Relaxed crystal structures

MgBe4Se5 (I-4), relaxed in r2SCAN:
{"group": "I-4", "cell": {"a": 8.388, "c": 5.343}, "sites": [["Mg", "2a", 0, 0, 0], ["Be", "8g", 0.4011, 0.1942, 0.0027], ["Se", "8g", 0.2165, 0.1105, 0.2789], ["Se", "2c", 0, 0.5, 0.25]]}

MgAl2SiAs4 (P-42m), relaxed in r2SCAN:
{"group": "P-42m", "cell": {"a": 5.754, "c": 5.584}, "sites": [["Mg", "1a", 0, 0, 0], ["Si", "1d", 0.5, 0.5, 0], ["Al", "2f", 0.5, 0, 0.5], ["As", "4n", 0.2605, 0.2605, 0.2485]]}

MgOsB2 (Pnma), relaxed in r2SCAN:
{"group": "Pnma", "cell": {"a": 5.571, "b": 5.031, "c": 6.255}, "sites": [["Mg", "4c", 0.0006, 0.25, 0.6541], ["Os", "4c", 0.1733, 0.25, 0.1883], ["B", "8d", 0.3546, 0.0745, 0.4723]]}

MgBeSi2As4 (I-42m), relaxed in r2SCAN:
{"group": "I-42m", "cell": {"a": 5.486, "c": 11.168}, "sites": [["Mg", "2a", 0, 0, 0], ["Be", "2b", 0, 0, 0.5], ["Si", "4d", 0, 0.5, 0.25], ["As", "8i", 0.2715, 0.2715, 0.1251]]}

MgAlSiBAs4 (I-4), relaxed in r2SCAN:
{"group": "I-4", "cell": {"a": 5.602, "c": 10.415}, "sites": [["Mg", "2a", 0, 0, 0], ["B", "2b", 0, 0, 0.5], ["Al", "2c", 0, 0.5, 0.25], ["Si", "2d", 0, 0.5, 0.75], ["As", "8g", 0.2923, 0.2773, 0.1177]]}
